Relaxed crystal structures

BaNd4Se6 (Cmcm), relaxed in r2SCAN+rVV10:
{"group": "Cmcm", "cell": {"a": 4.252, "b": 13.911, "c": 21.628}, "sites": [["Ba", "4c", 0, 0.1607, 0.25], ["Nd", "8f", 0, 0.0935, 0.6277], ["Nd", "8f", 0, 0.362, 0.5397], ["Se", "4a", 0, 0, 0], ["Se", "4c", 0, 0.8313, 0.25], ["Se", "8f", 0, 0.2683, 0.0879], ["Se", "8f", 0, 0.4569, 0.6605]]}

BaZnGeSe4 (Ama2), relaxed in r2SCAN+rVV10:
{"group": "Ama2", "cell": {"a": 11.321, "b": 11.262, "c": 6.266}, "sites": [["Ba", "4a", 0, 0, 0], ["Zn", "4b", 0.25, 0.2455, 0.4927], ["Ge", "4b", 0.25, 0.2602, 0.9944], ["Se", "4b", 0.25, 0.0908, 0.7664], ["Se", "4b", 0.25, 0.4178, 0.7475], ["Se", "8c", 0.0867, 0.2548, 0.2306]]}

BaAu2SiSe4 (C2221), relaxed in r2SCAN+rVV10:
{"group": "C222_1", "cell": {"a": 6.672, "b": 11.35, "c": 11.237}, "sites": [["Ba", "4b", 0, 0.272, 0.25], ["Si", "4a", 0.9704, 0, 0], ["Au", "8c", 0.4701, 0.0924, 0.0898], ["Se", "8c", 0.1665, 0.1667, 0.991], ["Se", "8c", 0.7793, 0.0088, 0.1706]]}

BaAu2SiSe4 (C2221), relaxed in r2SCANh:
{"group": "C222_1", "cell": {"a": 6.651, "b": 11.541, "c": 11.476}, "sites": [["Ba", "4b", 0, 0.2679, 0.25], ["Si", "4a", 0.9668, 0, 0], ["Au", "8c", 0.4665, 0.091, 0.0886], ["Se", "8c", 0.1623, 0.1639, 0.9929], ["Se", "8c", 0.7759, 0.0081, 0.1671]]}

BaAu2SiSe4 (I222), relaxed in r2SCANh:
{"group": "I222", "cell": {"a": 6.599, "b": 8.105, "c": 8.33}, "sites": [["Ba", "2a", 0, 0, 0], ["Au", "4j", 0, 0.5, 0.1758], ["Si", "2c", 0, 0, 0.5], ["Se", "8k", 0.1927, 0.1684, 0.6601]]}

BaGa2Se4 (Fddd), relaxed in r2SCAN+rVV10:
{"group": "Fddd", "origin": 2, "cell": {"a": 21.981, "b": 22.672, "c": 12.86}, "sites": [["Ba", "8a", 0.125, 0.125, 0.125], ["Ba", "8b", 0.125, 0.125, 0.625], ["Ba", "16f", 0.125, 0.8736, 0.125], ["Ga", "32h", -0.0124, -0.0004, 0.1227], ["Ga", "32h", 0.0539, -0.0002, 0.4167], ["Se", "32h", -0.0004, 0.0807, 0.0011], ["Se", "32h", 0.0002, 0.0808, 0.499], ["Se", "32h", 0.0764, -0.0009, 0.236], ["Se", "32h", 0.9054, -0.0008, 0.2433]]}

GaSe (P63/mmc), relaxed in r2SCAN+rVV10:
{"group": "P6_3/mmc", "cell": {"a": 3.754, "c": 16.115}, "sites": [["Ga", "4f", "1/3", "2/3", 0.1746], ["Se", "4f", "1/3", "2/3", 0.6027]]}
